Relaxed point defects in Mn2Ni11O13 (P-1)

Each is one defect in a periodic cell, named by the atoms that it adds and removes. Nearby atoms may have rearranged, and its site needn't be the most stable one. Unless it was free, the lattice is the bulk crystal's, which may come from another functional.

One Ni vacancy (Mn8Ni43O52, net moment 2 μB), relaxed in r2SCAN+U:
103
Lattice="4.3107 5.0706 -7.332 10.339 -0.0004 -0.0005 21.537 -7.8232 -7.3327" pbc="T T T"
O 29.264 -2.297 -13.57
O 24.112 -2.298 -13.538
O 26.68 -3.703 -12.979
O 31.918 -3.677 -12.991
Ni 22.397 -1.831 -12.427
Ni 27.556 -1.835 -12.414
Mn 24.977 -3.264 -11.862
Mn 30.141 -3.247 -11.856
O 23.224 0.005 -11.896
O 18.212 -0.105 -11.805
O 25.778 -1.639 -11.383
Ni 27.557 -4.631 -11.291
Ni 32.725 -4.608 -11.276
O 20.625 -1.33 -11.197
O 23.249 -2.799 -10.752
O 28.35 -2.821 -10.718
Ni 21.538 0.479 -10.702
Mn 18.892 -0.885 -10.167
Mn 24.195 -0.84 -10.156
O 25.833 -4.163 -10.142
O 31.034 -4.167 -10.113
O 23.273 -5.474 -9.577
O 28.436 -5.488 -9.578
Ni 21.551 -2.301 -9.576
Ni 26.708 -2.298 -9.591
O 19.838 0.978 -9.572
O 14.566 0.995 -9.501
Ni 18.935 -3.697 -9.026
Ni 24.117 -3.685 -8.997
O 17.362 -0.54 -9.016
O 22.354 -0.468 -9.001
Ni 15.525 2.716 -9.041
Ni 10.334 2.763 -9.007
O 19.767 -1.795 -8.593
Ni 18.072 1.382 -8.491
Ni 21.533 -5.06 -8.444
Ni 26.694 -5.059 -8.442
O 25.011 -1.862 -8.438
Ni 12.911 1.394 -8.441
Ni 15.52 0.016 -7.96
Ni 24.109 -6.441 -7.884
Ni 29.284 -6.442 -7.896
O 17.225 -3.238 -7.903
O 22.404 -3.217 -7.905
Ni 20.674 0.017 -7.899
O 8.631 3.235 -7.867
O 13.788 3.244 -7.878
O 19.798 -4.605 -7.36
O 24.964 -4.61 -7.32
Ni 18.094 -1.391 -7.336
Ni 23.261 -1.388 -7.333
O 11.205 1.844 -7.31
O 16.373 1.823 -7.345
Ni 9.472 5.061 -7.332
O 22.391 -5.993 -6.76
O 27.561 -6.006 -6.771
Ni 15.503 -2.778 -6.775
Ni 20.671 -2.77 -6.796
O 13.776 0.445 -6.765
O 18.956 0.452 -6.785
Ni 6.89 3.662 -6.787
Ni 12.058 3.678 -6.787
O 11.184 -0.907 -6.25
O 16.348 -0.899 -6.273
Ni 18.088 -4.153 -6.224
Ni 23.229 -4.17 -6.166
Ni 9.474 2.286 -6.223
Ni 14.657 2.272 -6.247
Ni 20.678 -5.514 -5.655
Ni 25.849 -5.532 -5.66
O 13.813 -2.35 -5.672
O 18.989 -2.322 -5.696
Ni 12.059 0.892 -5.666
Ni 17.234 0.907 -5.678
O 21.46 -3.712 -5.218
O 16.349 -3.741 -5.09
Ni 9.484 -0.473 -5.106
Ni 14.637 -0.476 -5.107
O 7.724 2.7 -5.096
O 12.973 2.852 -5.052
O 5.145 1.394 -4.569
O 10.337 1.406 -4.564
Mn 12.059 -1.986 -4.465
Mn 17.232 -1.863 -4.529
O 7.825 0.026 -3.969
O 12.975 0.047 -3.993
Ni 19.854 -3.265 -3.95
Ni 14.601 -3.248 -3.925
O 10.269 -1.425 -3.384
O 15.453 -1.417 -3.387
Ni 3.45 1.831 -3.371
Ni 8.62 1.834 -3.385
O 18.1 -2.783 -2.782
Mn 11.204 0.441 -2.821
Mn 6.026 0.452 -2.83
O 12.998 -2.669 -2.727
Ni 8.618 -0.942 -2.243
Ni 13.789 -0.913 -2.232
O 4.268 0.943 -1.657
O 9.433 0.929 -1.661
O 6.902 -0.485 -1.095
O 12.06 -0.48 -1.075
Ni 10.333 -0.011 -0.01
